Relaxed surfaces of BaFeNiGe2Cu (P-6m2)

Miller indices refer to the conventional cell with roughly a = 4.2 Å, c = 14.7 Å. A slab's termination, or an adsorbate's site, needn't be the most stable one. Unless it was free, the lattice is the bulk crystal's, which may come from another functional.

A (0001) slab (8 Ba, 8 Cu, 8 Fe, 16 Ge and 8 Ni atoms, net moment 1.7 μB), relaxed in r2SCAN:
48
Lattice="7.1059 0 0 0 8.2242 0 0 0 31.1311" pbc="T T F"
Ba 7.084 0.282 8.109
Ba 3.533 5.895 8.105
Ge 2.419 0.01 10.197
Ge 5.975 6.161 10.188
Ge 5.867 2.131 10.344
Ge 2.313 4.043 10.338
Cu 1.157 2.003 10.739
Cu 4.709 4.171 10.738
Cu 1.208 6.181 10.702
Cu 4.761 8.214 10.697
Fe 3.552 2.058 11.743
Fe 0.001 4.111 11.746
Fe 3.54 6.182 11.792
Fe 7.094 8.213 11.791
Ni 2.374 0.005 12.66
Ni 5.934 2.056 12.746
Ni 2.382 4.112 12.742
Ni 5.928 6.164 12.654
Ge 4.731 0.009 13.187
Ge 1.194 2.063 13.219
Ge 4.746 4.106 13.217
Ge 1.18 6.16 13.19
Ba 3.571 2.059 15.578
Ba 0.019 4.111 15.576
Ba 3.572 6.169 15.555
Ba 0.018 8.221 15.553
Ge 1.178 2.047 17.944
Ge 4.733 4.12 17.941
Ge 1.193 6.174 17.914
Ge 4.747 8.217 17.912
Ni 2.381 0 18.385
Ni 5.935 6.168 18.389
Ni 5.927 2.051 18.471
Ni 2.375 4.116 18.477
Fe 3.541 2.068 19.34
Fe 7.093 4.098 19.339
Fe 3.554 6.17 19.385
Fe -0.001 8.222 19.388
Cu 4.71 0.053 20.392
Cu 1.208 2.066 20.434
Cu 4.761 4.099 20.429
Cu 1.156 6.109 20.393
Ge 5.866 6.238 20.793
Ge 2.314 8.149 20.787
Ge 5.972 2.046 20.934
Ge 2.423 4.119 20.943
Ba 3.531 1.774 23.022
Ba 7.086 4.385 23.026

A (0001) slab with Cu2Fe2Ge4Ni2 beyond the crystal's formula (14 Ba, 16 Cu, 16 Fe, 32 Ge and 16 Ni atoms), relaxed in r2SCAN:
94
Lattice="7.1059 0 0 0 8.2242 0 0 0 46.4622" pbc="T T F"
Ba 0.007 0 8.235
Ge 2.43 0 10.281
Ge 5.909 2.101 10.298
Ge 2.346 4.112 10.289
Ge 5.909 6.123 10.298
Cu 4.781 0 10.715
Cu 1.189 2.049 10.693
Cu 4.699 4.112 10.699
Cu 1.189 6.175 10.693
Fe 3.553 2.053 11.737
Fe 7.09 4.112 11.731
Fe 3.553 6.171 11.737
Fe 0.006 0 11.817
Ni 2.384 0 12.71
Ni 5.928 2.055 12.721
Ni 2.37 4.112 12.718
Ni 5.928 6.169 12.721
Ge 4.738 0 13.195
Ge 1.191 2.064 13.177
Ge 4.732 4.112 13.186
Ge 1.191 6.16 13.177
Ba 0.026 0 15.567
Ba 3.565 2.054 15.57
Ba 0.004 4.112 15.565
Ba 3.565 6.17 15.57
Ge 4.735 0 17.915
Ge 1.179 2.058 17.919
Ge 4.732 4.112 17.92
Ge 1.179 6.166 17.919
Ni 2.372 0 18.431
Ni 5.924 2.056 18.431
Ni 2.371 4.112 18.431
Ni 5.924 6.169 18.431
Fe 7.098 0 19.357
Fe 3.545 2.056 19.357
Fe 7.097 4.112 19.358
Fe 3.545 6.169 19.357
Cu 4.734 0 20.41
Cu 1.182 2.056 20.412
Cu 4.734 4.112 20.413
Cu 1.182 6.168 20.412
Ge 2.366 0 20.857
Ge 5.918 2.056 20.856
Ge 2.365 4.112 20.857
Ge 5.918 6.168 20.856
Ba 7.09 0 23.232
Ba 3.537 2.055 23.232
Ba 7.089 4.112 23.232
Ba 3.537 6.169 23.232
Ge 2.366 0 25.606
Ge 5.918 2.056 25.607
Ge 2.365 4.112 25.606
Ge 5.918 6.168 25.607
Cu 4.734 4.112 26.05
Cu 4.735 0 26.053
Cu 1.182 2.056 26.051
Cu 1.182 6.168 26.051
Fe 7.098 0 27.106
Fe 3.545 2.056 27.106
Fe 7.097 4.112 27.105
Fe 3.545 6.169 27.106
Ni 2.372 0 28.033
Ni 5.924 2.056 28.032
Ni 2.371 4.112 28.032
Ni 5.924 6.168 28.032
Ge 4.735 0 28.548
Ge 1.179 2.058 28.544
Ge 4.732 4.112 28.543
Ge 1.179 6.166 28.544
Ba 0.026 0 30.896
Ba 3.565 2.054 30.893
Ba 0.003 4.112 30.899
Ba 3.565 6.17 30.893
Ge 4.738 0 33.269
Ge 1.191 2.064 33.286
Ge 4.731 4.112 33.278
Ge 1.191 6.161 33.286
Ni 5.928 2.055 33.742
Ni 2.37 4.112 33.745
Ni 5.928 6.169 33.742
Ni 2.385 0 33.753
Fe 0.006 0 34.646
Fe 3.553 2.054 34.727
Fe 7.09 4.112 34.732
Fe 3.553 6.171 34.727
Cu 4.781 0 35.749
Cu 1.189 2.049 35.771
Cu 4.7 4.112 35.764
Cu 1.189 6.175 35.771
Ge 2.43 0 36.181
Ge 5.909 2.101 36.166
Ge 2.347 4.112 36.174
Ge 5.909 6.123 36.166
Ba 0.007 0 38.228

A (0001) slab with Ba2 beyond the crystal's formula (10 Ba, 8 Cu, 8 Fe, 16 Ge and 8 Ni atoms), relaxed in r2SCAN:
50
Lattice="4.1121 0 0 0 14.2117 0 0 0 31.1311" pbc="T T F"
Ba 0 14.191 7.919
Ba 2.056 3.822 8.04
Ba 2.056 10.303 8.098
Ge 0 2.402 10.137
Ge 2.056 12.993 10.141
Ge 2.056 5.969 10.359
Ge 0 9.419 10.353
Cu 2.056 1.188 10.622
Cu 0 4.742 10.741
Cu 0 11.832 10.684
Cu 2.056 8.285 10.824
Fe 0 0.009 11.679
Fe 2.056 3.552 11.76
Fe 0 7.092 11.823
Fe 2.056 10.647 11.793
Ni 0 2.408 12.596
Ni 2.056 13.045 12.592
Ni 2.056 5.933 12.767
Ni 0 9.462 12.768
Ge 2.056 1.202 13.133
Ge 0 4.754 13.23
Ge 0 11.842 13.172
Ge 2.056 8.276 13.297
Ba 0 0.024 15.469
Ba 2.056 3.577 15.55
Ba 2.056 10.682 15.579
Ba 0 7.13 15.659
Ge 2.056 1.17 17.832
Ge 0 11.859 17.899
Ge 0 4.737 17.956
Ge 2.056 8.307 17.996
Ni 0 2.356 18.36
Ni 2.056 13.039 18.361
Ni 2.056 5.939 18.536
Ni 0 9.513 18.533
Fe 2.056 3.541 19.335
Fe 0 14.198 19.305
Fe 0 7.115 19.449
Fe 2.056 10.658 19.369
Cu 2.056 1.179 20.304
Cu 0 4.726 20.445
Cu 0 11.848 20.387
Cu 2.056 8.294 20.507
Ge 0 2.313 20.776
Ge 2.056 13.075 20.77
Ge 2.056 5.887 20.988
Ge 0 9.507 20.992
Ba 2.056 3.197 23.03
Ba 2.056 10.928 23.088
Ba 0 7.085 23.21

A (0001) slab with Ba2Ge2 beyond the crystal's formula (10 Ba, 8 Cu, 8 Fe, 18 Ge and 8 Ni atoms), relaxed in r2SCAN:
52
Lattice="4.1121 0 0 0 14.2117 0 0 0 31.1311" pbc="T T F"
Ba 0 7.158 7.911
Ba 2.056 3.254 8.023
Ba 2.056 11.197 8.078
Ge 0 14.097 9.196
Ge 0 4.727 10.097
Ge 2.056 8.354 10.085
Ge 2.056 1.205 10.419
Ge 0 11.754 10.454
Ni 2.056 5.946 10.669
Ni 0 2.388 10.759
Ni 0 9.423 10.75
Ni 2.056 13.073 10.758
Fe 0 7.064 11.594
Fe 2.056 3.584 11.677
Fe 2.056 10.654 11.759
Fe 0 14.184 11.75
Cu 2.056 8.257 12.616
Cu 0 4.748 12.66
Cu 2.056 1.194 12.878
Cu 0 11.818 12.912
Ge 2.056 5.915 13.139
Ge 0 2.399 13.197
Ge 0 9.421 13.176
Ge 2.056 13.026 13.231
Ba 0 0.013 15.564
Ba 2.056 3.575 15.564
Ba 0 7.038 15.564
Ba 2.056 10.569 15.564
Ge 0 2.399 17.931
Ge 2.056 13.026 17.896
Ge 2.056 5.915 17.988
Ge 0 9.421 17.951
Cu 2.056 1.194 18.249
Cu 0 11.818 18.215
Cu 0 4.748 18.468
Cu 2.056 8.257 18.511
Fe 2.056 10.655 19.368
Fe 0 14.184 19.377
Fe 2.056 3.584 19.451
Fe 0 7.064 19.533
Ni 0 2.388 20.369
Ni 0 9.424 20.377
Ni 2.056 13.074 20.368
Ni 2.056 5.946 20.459
Ge 2.056 1.205 20.709
Ge 0 11.755 20.673
Ge 0 4.727 21.03
Ge 2.056 8.355 21.043
Ge 0 14.099 21.931
Ba 2.056 11.198 23.049
Ba 2.056 3.254 23.105
Ba 0 7.158 23.217

A (0001) slab with Ba2Cu2 beyond the crystal's formula (10 Ba, 10 Cu, 8 Fe, 16 Ge and 8 Ni atoms), relaxed in r2SCAN:
52
Lattice="4.1121 0 0 0 14.2117 0 0 0 31.1311" pbc="T T F"
Ba 0 7.03 7.887
Ba 2.056 11.007 7.936
Ba 2.056 2.853 8.042
Cu 0 0.046 9.452
Ge 2.056 5.857 10.104
Ge 0 9.523 10.093
Ge 2.056 13.1 10.249
Ge 0 2.325 10.416
Cu 0 4.72 10.646
Cu 2.056 8.289 10.594
Cu 0 11.889 10.656
Cu 2.056 1.151 10.945
Fe 0 7.115 11.643
Fe 2.056 10.677 11.684
Fe 2.056 3.556 11.79
Fe 0 14.208 12.027
Ni 2.056 5.962 12.562
Ni 0 9.472 12.56
Ni 2.056 13.097 12.708
Ni 0 2.397 12.821
Ge 2.056 8.31 13.122
Ge 0 4.797 13.156
Ge 0 11.792 13.167
Ge 2.056 1.248 13.397
Ba 2.056 3.7 15.563
Ba 0 7.197 15.563
Ba 2.056 10.672 15.563
Ba 0 14.153 15.563
Ge 2.056 1.248 17.729
Ge 0 4.797 17.97
Ge 2.056 8.31 18.004
Ge 0 11.792 17.96
Ni 0 2.397 18.306
Ni 2.056 13.097 18.419
Ni 2.056 5.962 18.565
Ni 0 9.472 18.567
Fe 0 14.208 19.1
Fe 2.056 3.556 19.336
Fe 2.056 10.678 19.443
Fe 0 7.115 19.484
Cu 2.056 1.151 20.181
Cu 0 4.72 20.481
Cu 2.056 8.289 20.532
Cu 0 11.889 20.471
Ge 0 2.326 20.711
Ge 2.056 13.101 20.878
Ge 2.056 5.857 21.023
Ge 0 9.523 21.033
Cu 0 0.046 21.675
Ba 2.056 2.853 23.085
Ba 0 7.03 23.239
Ba 2.056 11.007 23.191

A (0001) slab with Fe4Ge4Ni2 beyond the crystal's formula (6 Ba, 6 Cu, 10 Fe, 16 Ge and 8 Ni atoms, net moment 4 μB), relaxed in r2SCAN:
46
Lattice="4.1121 0 0 0 7.1059 0 0 0 41.7129" pbc="T T F"
Ge 0 2.35 7.9
Ge 2.056 5.96 7.932
Cu 0 4.739 8.281
Fe 2.056 1.199 8.473
Fe 2.056 3.576 9.281
Fe 0 7.065 9.346
Ni 0 2.372 10.317
Ni 2.056 5.95 10.343
Ge 2.056 1.213 10.845
Ge 0 4.738 10.793
Ba 0 0.018 13.196
Ba 2.056 3.576 13.184
Ge 0 4.737 15.544
Ge 2.056 1.188 15.55
Ni 0 2.377 16.058
Ni 2.056 5.932 16.062
Fe 2.056 3.549 16.984
Fe 0 7.102 16.984
Cu 2.056 1.183 18.042
Cu 0 4.738 18.037
Ge 0 2.369 18.482
Ge 2.056 5.92 18.487
Ba 2.056 3.538 20.856
Ba 0 7.092 20.856
Ge 0 2.369 23.233
Ge 2.056 5.921 23.233
Cu 2.056 1.185 23.664
Cu 0 4.738 23.675
Fe 2.056 3.55 24.731
Fe 0 7.103 24.727
Ni 0 2.382 25.658
Ni 2.056 5.929 25.657
Ge 2.056 1.186 26.155
Ge 0 4.741 26.171
Ba 0 0.023 28.523
Ba 2.056 3.567 28.535
Ge 2.056 1.192 30.866
Ge 0 4.759 30.917
Ni 0 2.409 31.416
Ni 2.056 5.918 31.371
Fe 2.056 3.569 32.426
Fe 0 7.089 32.381
Fe 2.056 1.148 33.237
Cu 0 4.672 33.413
Ge 0 2.241 33.822
Ge 2.056 5.959 33.792

A (0001) slab with Ba2Cu4Ge8 beyond the crystal's formula (6 Ba, 8 Cu, 4 Fe, 16 Ge and 4 Ni atoms), relaxed in r2SCAN:
38
Lattice="4.1121 0 0 0 7.1059 0 0 0 38.8689" pbc="T T F"
Ge 2.056 3.544 7.851
Ge 0 7.097 7.851
Cu 2.056 1.177 8.74
Cu 0 4.73 8.74
Ge 0 2.363 9.423
Ge 2.056 5.916 9.423
Ba 2.056 3.546 11.768
Ba 0 7.099 11.768
Ge 0 2.377 14.14
Ge 2.056 5.93 14.14
Cu 2.056 1.192 14.585
Cu 0 4.745 14.585
Fe 0 0 15.635
Fe 2.056 3.553 15.635
Ni 0 2.378 16.567
Ni 2.056 5.931 16.567
Ge 2.056 1.187 17.077
Ge 0 4.74 17.077
Ba 0 0.018 19.434
Ba 2.056 3.571 19.434
Ge 2.056 1.187 21.792
Ge 0 4.74 21.792
Ni 0 2.378 22.301
Ni 2.056 5.931 22.301
Fe 0 0 23.234
Fe 2.056 3.553 23.234
Cu 2.056 1.192 24.284
Cu 0 4.745 24.284
Ge 0 2.377 24.728
Ge 2.056 5.93 24.728
Ba 2.056 3.546 27.101
Ba 0 7.099 27.101
Ge 0 2.363 29.446
Ge 2.056 5.916 29.446
Cu 2.056 1.177 30.128
Cu 0 4.73 30.128
Ge 2.056 3.544 31.017
Ge 0 7.097 31.017

A (0001) slab with Ba2Ge8Ni4 beyond the crystal's formula (6 Ba, 4 Cu, 4 Fe, 16 Ge and 8 Ni atoms), relaxed in r2SCAN:
38
Lattice="4.1121 0 0 0 7.1059 0 0 0 38.7244" pbc="T T F"
Ge 0 0.013 7.947
Ge 2.056 3.566 7.947
Ni 0 2.379 8.724
Ni 2.056 5.932 8.724
Ge 2.056 1.193 9.369
Ge 0 4.746 9.369
Ba 0 0.012 11.679
Ba 2.056 3.565 11.679
Ge 2.056 1.181 14.052
Ge 0 4.734 14.052
Ni 0 2.373 14.567
Ni 2.056 5.926 14.567
Fe 2.056 3.541 15.489
Fe 0 7.094 15.489
Cu 2.056 1.171 16.547
Cu 0 4.724 16.547
Ge 0 2.356 16.986
Ge 2.056 5.909 16.986
Ba 2.056 3.526 19.362
Ba 0 7.079 19.362
Ge 0 2.356 21.739
Ge 2.056 5.909 21.739
Cu 2.056 1.171 22.178
Cu 0 4.724 22.178
Fe 2.056 3.541 23.235
Fe 0 7.094 23.235
Ni 0 2.373 24.157
Ni 2.056 5.926 24.157
Ge 2.056 1.181 24.673
Ge 0 4.734 24.673
Ba 0 0.012 27.045
Ba 2.056 3.565 27.045
Ge 2.056 1.193 29.356
Ge 0 4.746 29.356
Ni 0 2.379 30
Ni 2.056 5.932 30
Ge 0 0.013 30.778
Ge 2.056 3.566 30.778

A (0001) slab with Ba2Ge8 beyond the crystal's formula (6 Ba, 4 Cu, 4 Fe, 16 Ge and 4 Ni atoms), relaxed in r2SCAN:
34
Lattice="4.1121 0 0 0 7.1059 0 0 0 36.7533" pbc="T T F"
Ge 2.056 1.176 7.56
Ge 0 4.729 7.56
Ge 0 2.359 8.346
Ge 2.056 5.912 8.346
Ba 2.056 3.542 10.694
Ba 0 7.095 10.694
Ge 0 2.369 13.091
Ge 2.056 5.922 13.091
Cu 2.056 1.186 13.513
Cu 0 4.739 13.513
Fe 0 0.001 14.584
Fe 2.056 3.554 14.584
Ni 0 2.385 15.513
Ni 2.056 5.938 15.513
Ge 2.056 1.193 16.013
Ge 0 4.746 16.013
Ba 0 0.028 18.377
Ba 2.056 3.581 18.377
Ge 2.056 1.193 20.741
Ge 0 4.746 20.741
Ni 0 2.385 21.24
Ni 2.056 5.938 21.24
Fe 0 0.001 22.17
Fe 2.056 3.554 22.17
Cu 2.056 1.186 23.24
Cu 0 4.739 23.24
Ge 0 2.369 23.662
Ge 2.056 5.922 23.662
Ba 2.056 3.542 26.059
Ba 0 7.095 26.059
Ge 0 2.359 28.408
Ge 2.056 5.912 28.408
Ge 2.056 1.176 29.193
Ge 0 4.729 29.193

A (0001) slab with Ba2Cu8Ge4 beyond the crystal's formula (6 Ba, 12 Cu, 4 Fe, 12 Ge and 4 Ni atoms), relaxed in r2SCAN:
38
Lattice="4.1121 0 0 0 7.1059 0 0 0 38.8689" pbc="T T F"
Cu 2.056 3.545 8.53
Cu 0 7.098 8.53
Cu 2.056 1.176 8.89
Cu 0 4.729 8.89
Ge 0 2.359 9.265
Ge 2.056 5.912 9.265
Ba 2.056 3.547 11.736
Ba 0 7.1 11.736
Ge 0 2.371 14.159
Ge 2.056 5.924 14.159
Cu 2.056 1.189 14.572
Cu 0 4.742 14.572
Fe 0 0.001 15.644
Fe 2.056 3.554 15.644
Ni 0 2.384 16.581
Ni 2.056 5.937 16.581
Ge 2.056 1.191 17.07
Ge 0 4.744 17.07
Ba 0 0.025 19.434
Ba 2.056 3.578 19.434
Ge 2.056 1.191 21.799
Ge 0 4.744 21.799
Ni 0 2.384 22.288
Ni 2.056 5.937 22.288
Fe 0 0.001 23.225
Fe 2.056 3.554 23.225
Cu 2.056 1.189 24.297
Cu 0 4.742 24.297
Ge 0 2.371 24.709
Ge 2.056 5.924 24.709
Ba 2.056 3.547 27.133
Ba 0 7.1 27.133
Ge 0 2.359 29.604
Ge 2.056 5.912 29.604
Cu 2.056 1.176 29.979
Cu 0 4.729 29.979
Cu 2.056 3.545 30.339
Cu 0 7.098 30.339

A (0001) slab with Ba2 beyond the crystal's formula (6 Ba, 4 Cu, 4 Fe, 8 Ge and 4 Ni atoms), relaxed in r2SCAN:
26
Lattice="4.1121 0 0 0 7.1059 0 0 0 31.1311" pbc="T T F"
Ba 0 0.028 8.011
Ba 2.056 3.581 8.011
Ge 2.056 1.196 10.213
Ge 0 4.748 10.213
Ni 0 2.388 10.775
Ni 2.056 5.941 10.775
Fe 2.056 3.545 11.689
Fe 0 7.098 11.689
Cu 2.056 1.17 12.719
Cu 0 4.723 12.719
Ge 0 2.354 13.203
Ge 2.056 5.907 13.203
Ba 2.056 3.527 15.566
Ba 0 7.08 15.566
Ge 0 2.354 17.928
Ge 2.056 5.907 17.928
Cu 2.056 1.17 18.412
Cu 0 4.723 18.412
Fe 2.056 3.545 19.443
Fe 0 7.098 19.443
Ni 0 2.388 20.356
Ni 2.056 5.941 20.356
Ge 2.056 1.196 20.918
Ge 0 4.748 20.918
Ba 0 0.028 23.12
Ba 2.056 3.581 23.12
